Relaxed structures: P213 CoSi(100) on P-3m1 CaCd2P2(0001)

5 cells of CoSi(100) on 6 of CaCd2P2(0001), with [010] along [11-20]; the film is strained by +1.6% and −2.2% in the plane and +0.5% along its normal. The learned potential PET-MAD placed the film on the substrate, for up to three pairs of terminations. DFT then relaxed up to 6 Å on each side of the interface, with the rest of the substrate held and the rest of the film rigid, and the same atoms of each slab alone.

The interface (24 Ca, 48 Cd, 60 Co, 48 P and 60 Si atoms), relaxed in r2SCAN+rVV10:
240
Lattice="4.2774 0 0 0 22.2259 0 0 0 53.76" pbc="T T F"
Cd 2.136 1.237 7.182
Cd 4.275 4.941 7.182
Cd 2.136 8.646 7.182
Cd 4.275 12.35 7.182
Cd 2.136 16.054 7.182
Cd 4.275 19.759 7.182
P 4.274 2.472 7.721
P 2.135 6.176 7.721
P 4.274 9.88 7.721
P 2.135 13.584 7.721
P 4.274 17.289 7.721
P 2.135 20.993 7.721
Ca 0 0.002 9.505
Ca 2.139 3.706 9.505
Ca 0 7.411 9.505
Ca 2.139 11.115 9.505
Ca 0 14.819 9.505
Ca 2.139 18.524 9.505
P 2.139 1.235 11.163
P 0 4.939 11.163
P 2.139 8.644 11.163
P 0 12.348 11.163
P 2.139 16.052 11.163
P 0 19.757 11.163
Cd 0 2.47 12
Cd 2.139 6.174 12
Cd 0 9.878 12
Cd 2.139 13.582 12
Cd 0 17.287 12
Cd 2.139 20.991 12
Cd 2.139 1.235 13.931
Cd 0 4.939 13.931
Cd 2.139 8.643 13.931
Cd 0 12.348 13.931
Cd 2.139 16.052 13.931
Cd 0 19.756 13.931
P 0 2.47 14.791
P 2.139 6.174 14.791
P 0 9.878 14.791
P 2.139 13.582 14.791
P 0 17.287 14.791
P 2.139 20.991 14.791
Ca 0 0 16.471
Ca 2.139 3.704 16.471
Ca 0 7.409 16.471
Ca 2.139 11.113 16.471
Ca 0 14.817 16.471
Ca 2.139 18.522 16.471
P 2.139 1.235 18.151
P 0 4.939 18.151
P 2.139 8.643 18.151
P 0 12.348 18.151
P 2.139 16.052 18.151
P 0 19.756 18.151
Cd 0 2.47 19.011
Cd 2.139 6.174 19.011
Cd 0 9.878 19.011
Cd 2.139 13.582 19.011
Cd 0 17.287 19.011
Cd 2.139 20.991 19.011
Cd 2.139 1.235 20.942
Cd 0 4.939 20.942
Cd 2.139 8.643 20.942
Cd 0 12.348 20.942
Cd 2.139 16.052 20.942
Cd 0 19.756 20.942
P 0 2.47 21.801
P 2.139 6.174 21.801
P 0 9.878 21.801
P 2.139 13.582 21.801
P 0 17.287 21.801
P 2.139 20.991 21.801
Ca 0 0 23.482
Ca 2.139 3.704 23.482
Ca 0 7.409 23.482
Ca 2.139 11.113 23.482
Ca 0 14.817 23.482
Ca 2.139 18.522 23.482
P 2.139 1.235 25.162
P 0 4.939 25.162
P 2.139 8.643 25.162
P 0 12.348 25.162
P 2.139 16.052 25.162
P 0 19.756 25.162
Cd 0 2.47 26.021
Cd 2.139 6.174 26.021
Cd 0 9.878 26.021
Cd 2.139 13.582 26.021
Cd 0 17.287 26.021
Cd 2.139 20.991 26.021
Cd 2.139 1.235 27.953
Cd 0 4.939 27.953
Cd 2.139 8.643 27.953
Cd 0 12.348 27.953
Cd 2.139 16.052 27.953
Cd 0 19.756 27.953
P 2.144 13.576 28.665
P 4.261 17.321 28.726
P 0.012 9.827 28.776
P 0.005 2.467 28.905
P 2.118 6.174 28.916
P 2.139 20.996 28.853
Ca 0.002 14.895 30.227
Ca 2.203 11.111 30.334
Ca 2.058 18.433 30.485
Ca 2.165 3.712 30.617
Ca 4.169 7.494 30.596
Ca 0.017 22.086 30.645
P 0.083 12.512 31.543
P 2.095 15.974 31.826
P 4.031 19.359 32.394
P 2.381 0.96 32.538
P 4.011 5.002 32.609
P 2.388 9.014 32.634
Cd 2.26 13.54 32.574
Cd 0.295 2.422 33.031
Cd 0.369 10.635 33.014
Cd 4.211 16.648 33.043
Cd 1.779 6.569 33.051
Cd 1.902 20.563 33.063
Co 3.179 1.023 34.845
Co 3.382 18.842 34.763
Si 1.054 0.223 34.929
Si 1.097 4.569 34.945
Co 3.239 5.379 34.863
Si 1.076 8.944 34.945
Co 3.181 9.783 34.891
Co 3.199 14.401 34.945
Si 1.039 13.534 34.961
Si 1.257 18.044 34.961
Si 3.253 12.097 35.513
Si 3.262 3.213 35.626
Si 3.317 7.611 35.627
Si 3.348 21.046 35.64
Si 3.276 16.591 35.669
Co 1.097 2.389 35.774
Co 1.142 6.759 35.788
Co 1.09 11.228 35.759
Co 1.105 15.748 35.793
Co 1.179 20.21 35.769
Co 2.015 0.163 37.037
Co 2.005 9.004 37.048
Co 1.995 13.466 37.047
Si 4.098 1.043 37.084
Co 2.028 4.576 37.064
Si 4.113 5.448 37.086
Si 4.089 9.899 37.068
Si 4.096 14.359 37.091
Co 2.074 17.97 37.06
Si 4.166 18.831 37.062
Si 1.981 2.416 37.907
Si 1.996 6.849 37.912
Si 1.978 11.296 37.877
Co 4.15 12.187 37.938
Si 1.986 15.759 37.899
Si 2.012 20.226 37.907
Co 4.158 3.301 37.965
Co 4.173 7.737 37.953
Co 4.168 16.66 37.955
Co 4.182 21.103 37.95
Co 3.275 1.078 39.238
Co 3.283 5.52 39.243
Co 3.273 9.969 39.233
Co 3.27 14.411 39.236
Co 3.293 18.869 39.227
Si 1.177 0.201 39.289
Si 1.178 4.639 39.291
Si 1.173 9.088 39.283
Si 1.17 13.523 39.279
Si 1.19 17.984 39.284
Co 1.138 2.363 40.148
Si 3.319 3.257 40.096
Co 1.138 6.808 40.148
Si 3.319 7.702 40.096
Co 1.138 11.253 40.148
Si 3.319 12.147 40.096
Co 1.138 15.698 40.148
Si 3.319 16.592 40.096
Co 1.138 20.143 40.148
Si 3.319 21.038 40.096
Co 2.027 0.142 41.426
Co 2.027 4.587 41.426
Co 2.027 9.032 41.426
Co 2.027 13.477 41.426
Co 2.027 17.922 41.426
Si 4.124 1.037 41.478
Si 4.124 5.483 41.478
Si 4.124 9.928 41.478
Si 4.124 14.373 41.478
Si 4.124 18.818 41.478
Si 1.987 2.426 42.286
Co 4.166 3.313 42.329
Si 1.987 6.871 42.286
Co 4.166 7.758 42.329
Si 1.987 11.317 42.286
Co 4.166 12.203 42.329
Si 1.987 15.762 42.286
Co 4.166 16.648 42.329
Si 1.987 20.207 42.286
Co 4.166 21.093 42.329
Co 3.272 1.097 43.585
Co 3.272 5.542 43.585
Co 3.272 9.987 43.585
Co 3.272 14.432 43.585
Co 3.272 18.877 43.585
Si 1.167 0.203 43.671
Si 1.167 4.649 43.671
Si 1.167 9.094 43.671
Si 1.167 13.539 43.671
Si 1.167 17.984 43.671
Co 1.142 2.363 44.469
Si 3.315 3.257 44.476
Co 1.142 6.808 44.469
Si 3.315 7.702 44.476
Co 1.142 11.254 44.469
Si 3.315 12.147 44.476
Co 1.142 15.699 44.469
Si 3.315 16.593 44.476
Co 1.142 20.144 44.469
Si 3.315 21.038 44.476
Co 2.03 0.193 45.753
Co 2.03 4.638 45.753
Co 2.03 9.084 45.753
Co 2.03 13.529 45.753
Co 2.03 17.974 45.753
Si 4.137 1.065 46.012
Si 4.137 5.51 46.012
Si 4.137 9.955 46.012
Si 4.137 14.4 46.012
Si 4.137 18.845 46.012
Si 2.054 2.457 46.624
Co 4.184 3.281 46.558
Si 2.054 6.902 46.624
Co 4.184 7.726 46.558
Si 2.054 11.347 46.624
Co 4.184 12.171 46.558
Si 2.054 15.793 46.624
Co 4.184 16.616 46.558
Si 2.054 20.238 46.624
Co 4.184 21.061 46.558

The strained slab of P213 CoSi(100) alone (60 Co and 60 Si atoms), relaxed in r2SCAN+rVV10:
120
Lattice="4.2774 0 0 0 22.2259 0 0 0 25.6" pbc="T T F"
Si 1.082 0.207 6.963
Co 3.229 1.036 7.006
Si 1.082 4.652 6.963
Co 3.229 5.482 7.006
Si 1.082 9.097 6.963
Co 3.229 9.927 7.006
Si 1.082 13.542 6.963
Co 3.229 14.372 7.006
Si 1.082 17.987 6.963
Co 3.229 18.817 7.006
Si 3.283 3.257 7.555
Si 3.283 7.702 7.555
Si 3.283 12.148 7.555
Si 3.283 16.593 7.555
Si 3.283 21.038 7.555
Co 1.113 2.394 7.793
Co 1.113 6.839 7.793
Co 1.113 11.284 7.793
Co 1.113 15.73 7.793
Co 1.113 20.175 7.793
Co 2.001 0.124 9.08
Si 4.108 1.017 9.103
Co 2.001 4.569 9.08
Si 4.108 5.462 9.103
Co 2.001 9.015 9.08
Si 4.108 9.907 9.103
Co 2.001 13.46 9.08
Si 4.108 14.352 9.103
Co 2.001 17.905 9.08
Si 4.108 18.797 9.103
Si 1.983 2.405 9.904
Si 1.983 6.85 9.904
Si 1.983 11.295 9.904
Si 1.983 15.741 9.904
Si 1.983 20.186 9.904
Co 4.155 3.297 9.965
Co 4.155 7.742 9.965
Co 4.155 12.188 9.965
Co 4.155 16.633 9.965
Co 4.155 21.078 9.965
Si 1.169 0.18 11.3
Co 3.269 1.065 11.252
Si 1.169 4.626 11.3
Co 3.269 5.51 11.252
Si 1.169 9.071 11.3
Co 3.269 9.956 11.252
Si 1.169 13.516 11.3
Co 3.269 14.401 11.252
Si 1.169 17.961 11.3
Co 3.269 18.846 11.252
Si 3.309 3.242 12.111
Si 3.309 7.687 12.111
Si 3.309 12.132 12.111
Si 3.309 16.577 12.111
Si 3.309 21.023 12.111
Co 1.129 2.348 12.162
Co 1.129 6.793 12.162
Co 1.129 11.238 12.162
Co 1.129 15.683 12.162
Co 1.129 20.128 12.162
Co 2.018 0.127 13.44
Co 2.018 4.572 13.44
Co 2.018 9.017 13.44
Co 2.018 13.462 13.44
Co 2.018 17.907 13.44
Si 4.114 1.022 13.493
Si 4.114 5.468 13.493
Si 4.114 9.913 13.493
Si 4.114 14.358 13.493
Si 4.114 18.803 13.493
Si 1.977 2.411 14.301
Co 4.156 3.297 14.344
Si 1.977 6.856 14.301
Co 4.156 7.743 14.344
Si 1.977 11.302 14.301
Co 4.156 12.188 14.344
Si 1.977 15.747 14.301
Co 4.156 16.633 14.344
Si 1.977 20.192 14.301
Co 4.156 21.078 14.344
Co 3.263 1.082 15.599
Co 3.263 5.527 15.599
Co 3.263 9.972 15.599
Co 3.263 14.417 15.599
Co 3.263 18.862 15.599
Si 1.157 0.188 15.685
Si 1.157 4.634 15.685
Si 1.157 9.079 15.685
Si 1.157 13.524 15.685
Si 1.157 17.969 15.685
Co 1.133 2.348 16.483
Si 3.306 3.242 16.49
Co 1.133 6.793 16.483
Si 3.306 7.687 16.49
Co 1.133 11.239 16.483
Si 3.306 12.132 16.49
Co 1.133 15.684 16.483
Si 3.306 16.578 16.49
Co 1.133 20.129 16.483
Si 3.306 21.023 16.49
Co 2.02 0.178 17.767
Co 2.02 4.623 17.767
Co 2.02 9.069 17.767
Co 2.02 13.514 17.767
Co 2.02 17.959 17.767
Si 4.127 1.05 18.027
Si 4.127 5.495 18.027
Si 4.127 9.94 18.027
Si 4.127 14.385 18.027
Si 4.127 18.83 18.027
Si 2.044 2.442 18.639
Co 4.174 3.266 18.572
Si 2.044 6.887 18.639
Co 4.174 7.711 18.572
Si 2.044 11.332 18.639
Co 4.174 12.156 18.572
Si 2.044 15.778 18.639
Co 4.174 16.601 18.572
Si 2.044 20.223 18.639
Co 4.174 21.046 18.572
